Relaxed structures from a DFT study of an adatom of C on free-standing monolayer 1T-SnS2

They can include metastable forms and reference structures, such as a clean host or a free molecule. Learned potentials proposed many of the starting structures, and made any amorphous part.

A slab (CS72Sn36, charge +2), relaxed in rev-vdW-DF2:
109
Lattice="22.0974 0 0 -11.0487 19.1369 0 0 0 19" pbc="T T F"
S 3.808 4.327 7.604
S 14.602 4.328 7.601
S 9.205 13.675 7.603
S 5.521 1.071 7.739
S 9.205 1.073 7.737
S 12.888 1.072 7.736
S 7.388 4.258 7.728
S 11.022 4.259 7.727
S -1.843 7.434 7.741
S 1.846 7.439 7.738
S 9.205 7.443 7.725
S 16.565 7.44 7.736
S 5.538 7.461 7.728
S 12.872 7.462 7.726
S -3.683 10.633 7.723
S -0.003 10.633 7.724
S 3.689 10.628 7.737
S 7.356 10.609 7.727
S 11.054 10.61 7.727
S 14.722 10.629 7.737
S -5.526 13.824 7.724
S -1.843 13.822 7.722
S 1.839 13.823 7.723
S 5.529 13.819 7.737
S 12.882 13.819 7.739
S -7.376 17.017 7.743
S -3.686 17.01 7.725
S -0.001 17.01 7.723
S 3.69 17.016 7.74
S 1.801 1.054 7.825
S 16.609 1.054 7.82
S -0.03 4.226 7.823
S 18.44 4.227 7.82
S 11.038 17.049 7.824
S 7.375 17.05 7.822
S 20.253 1.064 8.209
Sn 2.046 3.31 8.97
Sn 16.364 3.311 8.964
Sn 9.206 15.709 8.969
Sn 5.584 3.194 9.21
Sn 9.205 3.192 9.236
Sn 12.827 3.194 9.208
Sn -3.7 6.441 9.246
Sn 0.013 6.441 9.248
Sn 3.714 6.431 9.21
Sn 7.376 6.387 9.219
Sn 11.034 6.387 9.218
Sn 14.696 6.432 9.208
Sn -5.525 9.594 9.218
Sn -1.843 9.59 9.216
Sn 1.838 9.594 9.219
Sn 5.523 9.569 9.236
Sn 9.205 9.555 9.219
Sn 12.887 9.569 9.236
Sn -7.346 12.748 9.219
Sn 3.659 12.748 9.218
Sn 7.336 12.704 9.209
Sn 11.075 12.704 9.21
Sn -3.679 12.763 9.21
Sn -0.008 12.762 9.21
Sn -9.164 15.905 9.25
Sn -5.508 15.938 9.218
Sn -1.843 15.942 9.21
Sn 1.822 15.938 9.216
Sn 5.478 15.905 9.247
Sn -3.665 19.124 9.219
Sn -0.022 19.124 9.218
Sn 3.621 19.121 9.246
Sn -7.308 19.12 9.25
Sn -1.845 3.331 9.444
Sn -10.93 19.068 9.448
Sn 7.242 19.069 9.442
S 7.36 2.124 10.72
S 11.052 2.124 10.719
S 3.625 2.175 10.656
S 14.787 2.175 10.652
S 1.852 5.244 10.655
S 16.558 5.245 10.652
S 5.515 5.313 10.688
S 9.206 5.32 10.713
S 12.896 5.313 10.686
S -3.702 8.536 10.719
S 0.015 8.536 10.719
S 3.676 8.504 10.72
S 7.367 8.505 10.713
S 11.044 8.505 10.713
S 14.735 8.504 10.719
S -5.52 11.699 10.708
S -1.843 11.701 10.703
S 1.834 11.7 10.708
S 5.522 11.701 10.72
S 9.205 11.705 10.687
S 12.889 11.701 10.72
S -7.35 14.855 10.721
S -3.68 14.882 10.704
S -0.006 14.883 10.703
S 3.664 14.857 10.719
S 7.433 14.911 10.654
S 10.977 14.91 10.656
S -5.492 18.074 10.721
S -1.843 18.068 10.708
S 1.806 18.075 10.718
S -1.845 5.513 10.801
S -9.04 17.976 10.804
S 5.354 17.979 10.8
S -0.356 1.926 11.287
S 18.758 1.927 11.281
S 9.201 18.48 11.285
C 20.249 1.065 11.399

A slab (CS72Sn36, charge +1, net moment 1 μB), relaxed in rev-vdW-DF2:
109
Lattice="22.0974 0 0 -11.0487 19.1369 0 0 0 19" pbc="T T F"
S 12.887 13.639 7.267
S 11.028 10.575 7.439
S 14.746 10.574 7.436
S -5.527 13.824 7.449
S 1.837 1.116 7.481
S 5.505 1.07 7.496
S 9.193 1.06 7.504
S 12.886 1.057 7.504
S 16.58 1.06 7.502
S 20.264 1.072 7.491
S 7.358 4.249 7.503
S 11.042 4.237 7.498
S 14.731 4.237 7.497
S 18.416 4.249 7.5
S -0.006 4.274 7.504
S 3.684 4.274 7.506
S -1.845 7.45 7.503
S 5.523 7.45 7.506
S 9.196 7.42 7.49
S 12.886 7.407 7.474
S 16.577 7.42 7.487
S 1.839 7.458 7.507
S -3.685 10.629 7.485
S -0.002 10.643 7.503
S 3.681 10.643 7.505
S 7.363 10.63 7.489
S -1.845 13.831 7.493
S 1.84 13.831 7.506
S 5.524 13.831 7.496
S 9.205 13.825 7.453
S -3.699 17.022 7.487
S -0.008 17.014 7.505
S 3.686 17.014 7.506
S 7.378 17.021 7.488
S -7.401 17.052 7.455
S 11.081 17.054 7.458
Sn 12.889 15.703 8.591
Sn 12.887 9.529 8.933
Sn 11.019 12.688 8.891
Sn 14.757 12.687 8.887
Sn -5.524 15.945 8.945
Sn 9.204 15.946 8.949
Sn 7.355 0.006 8.986
Sn 11.043 -0.001 8.99
Sn 14.731 -0.001 8.989
Sn 18.417 0.006 8.985
Sn 0.003 0.069 8.958
Sn 3.67 0.066 8.964
Sn -1.848 3.217 8.988
Sn 1.839 3.241 8.986
Sn 5.524 3.216 8.991
Sn 9.203 3.186 8.989
Sn 12.887 3.18 8.987
Sn 16.57 3.186 8.987
Sn -3.684 6.379 8.986
Sn -0.004 6.404 8.992
Sn 3.681 6.404 8.994
Sn 7.361 6.379 8.99
Sn 11.043 6.361 8.977
Sn 14.731 6.361 8.975
Sn 9.195 9.542 8.966
Sn 16.58 9.542 8.962
Sn -1.842 9.576 8.984
Sn 1.839 9.583 8.992
Sn 5.52 9.576 8.987
Sn -3.679 12.753 8.961
Sn -0.002 12.764 8.989
Sn 3.68 12.764 8.991
Sn 7.357 12.754 8.966
Sn -1.847 15.948 8.983
Sn 5.525 15.949 8.985
Sn 1.839 15.95 8.993
S -7.469 14.9 10.31
S 11.151 14.903 10.312
C -9.215 18.431 10.289
S 11.052 8.505 10.444
S 14.723 8.505 10.442
S -5.547 11.7 10.431
S 9.225 11.702 10.435
S 12.889 11.7 10.373
S -3.721 14.881 10.45
S -5.581 18.057 10.447
S 9.259 18.06 10.445
S 7.345 2.122 10.472
S 11.04 2.119 10.475
S 14.734 2.12 10.474
S 18.429 2.123 10.47
S 0.007 2.161 10.48
S 3.669 2.161 10.483
S -1.843 5.327 10.479
S 1.838 5.341 10.481
S 5.52 5.327 10.482
S 9.202 5.311 10.472
S 12.888 5.31 10.465
S 16.573 5.312 10.469
S -3.691 8.512 10.467
S -0.006 8.522 10.478
S 3.683 8.522 10.48
S 7.368 8.512 10.471
S -1.857 11.704 10.466
S 1.838 11.706 10.478
S 5.534 11.705 10.469
S -0.014 14.888 10.474
S 3.691 14.889 10.476
S 7.4 14.883 10.453
S -1.87 18.068 10.471
S 1.838 18.072 10.477
S 5.546 18.069 10.472
S -9.198 17.838 11.733

A slab (CS72Sn36), relaxed in rev-vdW-DF2:
109
Lattice="22.0974 0 0 -11.0487 19.1369 0 0 0 19" pbc="T T F"
S 1.97 1.137 7.564
S 5.566 1.068 7.706
S 11.049 4.241 7.74
S 14.717 4.239 7.73
S -0.023 4.262 7.739
S 3.69 4.279 7.725
S 7.371 4.256 7.733
S 18.421 4.268 7.724
S 9.195 7.442 7.742
S 12.876 7.438 7.702
S -1.839 7.455 7.725
S 16.572 7.454 7.693
S -3.674 10.644 7.719
S 11.024 10.626 7.737
S 14.731 10.64 7.697
S -5.518 13.82 7.715
S 12.875 13.816 7.729
S -7.375 17 7.712
S -3.664 17.011 7.739
S 12.916 1.038 7.806
S 9.23 1.054 7.753
S 20.212 1.058 7.801
S 1.844 7.453 7.752
S 5.52 7.451 7.759
S 0.011 10.648 7.761
S 3.679 10.649 7.799
S 7.35 10.642 7.801
S -1.823 13.828 7.757
S 1.857 13.831 7.827
S 0.026 17.003 7.8
S 10.98 16.995 7.823
S 16.595 1.013 7.875
S 9.175 13.821 7.859
S 5.526 13.851 7.902
S 3.725 17 7.912
S 7.387 17.029 8.082
Sn 0.177 0.117 8.901
Sn 3.735 -0.001 9.166
Sn 7.383 -0.001 9.223
Sn 1.851 3.233 9.201
Sn 5.533 3.194 9.204
Sn 9.209 3.187 9.229
Sn 12.883 3.188 9.247
Sn 16.55 3.237 9.238
Sn 20.23 3.213 9.248
Sn -3.691 6.393 9.195
Sn -0.007 6.393 9.22
Sn 3.68 6.385 9.237
Sn 7.364 6.374 9.233
Sn 11.045 6.374 9.213
Sn 14.726 6.397 9.182
Sn -5.526 9.574 9.182
Sn -1.844 9.575 9.218
Sn 9.202 9.552 9.25
Sn 12.897 9.558 9.188
Sn -7.363 12.756 9.193
Sn -3.681 12.76 9.213
Sn -5.515 15.943 9.201
Sn -1.837 15.946 9.25
Sn 12.893 15.932 9.226
Sn 11.051 -0.001 9.273
Sn 5.508 9.55 9.273
Sn 1.835 9.57 9.255
Sn 11.071 12.713 9.253
Sn -0.001 12.76 9.267
Sn 3.674 12.752 9.329
Sn 1.841 15.947 9.334
Sn 14.721 0.003 9.367
Sn 7.329 12.706 9.356
Sn 9.18 15.788 9.448
Sn 18.363 0.086 9.5
Sn 5.514 15.941 9.476
S 0.006 2.026 10.629
S -9.256 18.141 10.605
S 3.686 2.113 10.659
S 7.354 2.127 10.702
S 11.032 2.141 10.734
S -1.837 5.344 10.707
S 1.835 5.311 10.715
S 5.52 5.3 10.709
S 9.207 5.313 10.707
S 12.889 5.336 10.692
S 16.538 5.392 10.685
S -3.695 8.513 10.683
S -0.011 8.505 10.718
S 3.664 8.475 10.744
S 7.368 8.478 10.736
S 11.062 8.492 10.696
S 14.732 8.513 10.669
S -5.53 11.695 10.681
S -1.86 11.692 10.718
S 12.922 11.651 10.692
S -7.348 14.891 10.689
S -3.691 14.883 10.707
S -5.534 18.08 10.689
S -1.863 18.075 10.735
S 14.703 2.176 10.766
S 18.336 2.351 10.791
S 5.496 11.621 10.809
S 9.23 11.65 10.763
S 1.816 11.674 10.771
S 11.22 14.744 10.801
S -0.031 14.877 10.769
S 1.798 18.088 10.811
S 7.289 14.733 10.935
S 3.636 14.853 10.865
S 5.44 18.084 10.942
C 8.895 18.941 11.057
S 9.566 17.556 11.436

A slab (CS72Sn36, charge -1, net moment 1 μB), relaxed in rev-vdW-DF2:
109
Lattice="22.0974 0 0 -11.0487 19.1369 0 0 0 19" pbc="T T F"
S 5.564 1.097 7.624
S 9.221 1.078 7.619
S 12.902 1.065 7.641
S 11.041 4.263 7.645
S -1.831 7.432 7.637
S 16.571 7.436 7.623
S 12.876 7.451 7.645
S -3.665 10.616 7.595
S 0.018 10.621 7.621
S 14.716 10.629 7.623
S -5.51 13.804 7.599
S -1.812 13.807 7.591
S 1.863 13.818 7.634
S -7.304 16.978 7.628
S -3.66 17.005 7.602
S 0.028 17.006 7.612
S 16.589 1.06 7.718
S 0.016 4.232 7.742
S 3.645 4.227 7.739
S 14.736 4.248 7.657
S 18.415 4.236 7.695
S 7.35 4.258 7.674
S 1.848 7.43 7.67
S 5.516 7.439 7.681
S 9.197 7.453 7.671
S 3.697 10.628 7.66
S 7.364 10.648 7.693
S 11.037 10.659 7.691
S 5.54 13.828 7.7
S 12.873 13.824 7.693
S 3.701 17.007 7.67
S 9.206 13.872 7.777
S 7.392 17.008 7.797
S 1.743 1.009 7.943
S 20.296 1.026 7.903
S 11.024 17.115 7.989
Sn 3.8 0.014 9.06
Sn 9.204 3.193 9.129
Sn 12.883 3.195 9.133
Sn -3.69 6.397 9.126
Sn 11.044 6.385 9.139
Sn 14.724 6.386 9.125
Sn -5.517 9.569 9.092
Sn -1.837 9.564 9.096
Sn 1.845 9.564 9.132
Sn 12.886 9.577 9.137
Sn -7.338 12.742 9.118
Sn -3.667 12.748 9.074
Sn 0.009 12.753 9.095
Sn 3.688 12.757 9.146
Sn -5.491 15.922 9.099
Sn -1.823 15.938 9.079
Sn 1.848 15.945 9.119
Sn -3.642 19.124 9.098
Sn 0.007 19.133 9.109
Sn 14.714 -0.001 9.156
Sn 5.517 3.198 9.195
Sn 16.56 3.197 9.183
Sn -0.003 6.378 9.164
Sn 3.677 6.375 9.177
Sn 7.362 6.381 9.162
Sn 5.523 9.569 9.161
Sn 9.203 9.574 9.17
Sn 7.365 12.764 9.205
Sn 11.037 12.767 9.231
Sn -9.168 15.886 9.181
Sn 5.521 15.949 9.207
Sn 18.365 0.001 9.295
Sn -1.865 3.233 9.254
Sn 1.822 3.182 9.305
Sn 9.2 15.96 9.363
Sn 21.958 0.074 9.641
S 7.393 2.105 10.614
S 11.04 2.127 10.604
S 14.694 2.138 10.638
S 9.215 5.31 10.627
S 12.882 5.324 10.614
S 16.553 5.348 10.624
S -3.687 8.528 10.589
S -0.011 8.527 10.614
S 3.682 8.516 10.64
S 7.36 8.501 10.65
S 11.058 8.499 10.632
S 14.735 8.513 10.597
S -5.502 11.668 10.577
S -1.834 11.69 10.573
S 1.829 11.696 10.608
S 12.925 11.678 10.636
S -7.214 14.779 10.647
S -3.647 14.871 10.568
S 0.004 14.877 10.583
S 3.65 14.878 10.642
S -5.424 18.04 10.606
S -1.825 18.072 10.584
S 1.814 18.068 10.614
S 3.721 2.108 10.704
S 18.342 2.178 10.728
S 5.537 5.323 10.666
S -1.897 5.407 10.663
S 1.851 5.365 10.696
S 5.508 11.68 10.655
S 9.2 11.664 10.688
S 7.315 14.846 10.74
S 5.418 18.081 10.703
S 11.041 14.824 10.771
S -0.085 2.391 10.866
S 8.958 18.026 10.914
S -8.727 17.692 11.199
C -9.982 18.671 11.409

A slab (CS72Sn36, charge -2), relaxed in rev-vdW-DF2:
109
Lattice="22.0974 0 0 -11.0487 19.1369 0 0 0 19" pbc="T T F"
S 9.198 1.077 7.618
S 12.897 1.066 7.618
S 11.027 4.263 7.636
S 14.734 4.251 7.643
S -1.832 7.43 7.639
S 16.574 7.435 7.617
S 12.87 7.455 7.636
S -3.655 10.607 7.586
S 0.019 10.614 7.61
S 3.7 10.621 7.648
S 14.715 10.633 7.618
S -5.502 13.798 7.593
S -1.8 13.797 7.571
S 1.866 13.813 7.61
S -7.262 16.95 7.607
S -3.652 17.002 7.593
S 0.035 16.998 7.586
S 3.698 17.008 7.639
S 5.529 1.075 7.683
S 16.582 1.068 7.695
S 7.334 4.244 7.686
S 18.414 4.242 7.695
S 1.851 7.424 7.675
S 5.508 7.437 7.681
S 9.192 7.45 7.665
S 7.362 10.648 7.681
S 11.04 10.662 7.685
S 5.544 13.821 7.675
S 12.882 13.811 7.682
S 0.022 4.232 7.768
S 3.636 4.226 7.762
S 9.206 13.875 7.762
S 7.394 17.001 7.768
S 20.299 1.038 7.904
S 1.714 1.039 7.975
S 11.006 17.133 7.974
Sn 14.711 -0.001 9.127
Sn 9.191 3.185 9.13
Sn 12.875 3.194 9.115
Sn -3.692 6.397 9.127
Sn 11.038 6.385 9.129
Sn 14.72 6.389 9.115
Sn -5.516 9.571 9.087
Sn -1.836 9.562 9.091
Sn 1.846 9.561 9.125
Sn 12.886 9.585 9.129
Sn -7.33 12.749 9.116
Sn -3.663 12.746 9.063
Sn 0.011 12.751 9.075
Sn 3.691 12.757 9.125
Sn -5.481 15.922 9.1
Sn -1.821 15.935 9.063
Sn 1.849 15.945 9.091
Sn -3.657 19.109 9.117
Sn 0.001 19.128 9.087
Sn 5.497 3.179 9.23
Sn 16.557 3.198 9.171
Sn -0.005 6.376 9.178
Sn 3.674 6.368 9.188
Sn 7.355 6.375 9.161
Sn 5.525 9.568 9.152
Sn 9.205 9.579 9.161
Sn 7.371 12.77 9.187
Sn 11.044 12.787 9.229
Sn -9.144 15.899 9.155
Sn 5.524 15.953 9.178
Sn -7.292 19.107 9.158
Sn 18.363 0.001 9.272
Sn -1.868 3.233 9.272
Sn 1.821 3.179 9.348
Sn 9.206 15.971 9.347
Sn 21.96 0.079 9.642
S 7.402 2.1 10.633
S 11.04 2.126 10.59
S 14.689 2.135 10.616
S 9.219 5.31 10.623
S 12.876 5.324 10.602
S 16.544 5.348 10.616
S -3.685 8.526 10.587
S -0.016 8.536 10.616
S 3.686 8.521 10.638
S 7.359 8.509 10.643
S 11.059 8.498 10.623
S 14.727 8.513 10.59
S -5.503 11.661 10.574
S -1.823 11.684 10.562
S 1.831 11.7 10.593
S 5.512 11.684 10.638
S 12.931 11.676 10.632
S -3.633 14.855 10.558
S 0.018 14.873 10.562
S 3.649 14.882 10.616
S -1.802 18.071 10.574
S 1.822 18.065 10.587
S 18.32 2.18 10.723
S 5.541 5.333 10.676
S -1.913 5.412 10.677
S 1.845 5.379 10.718
S 9.2 11.671 10.676
S -7.187 14.765 10.65
S 7.312 14.849 10.717
S -5.331 17.977 10.651
S 5.404 18.087 10.676
S 3.708 2.172 10.77
S 11.023 14.84 10.769
S -0.098 2.384 10.896
S 8.934 18.028 10.896
S -8.698 17.779 11.166
C -10.073 18.572 11.429
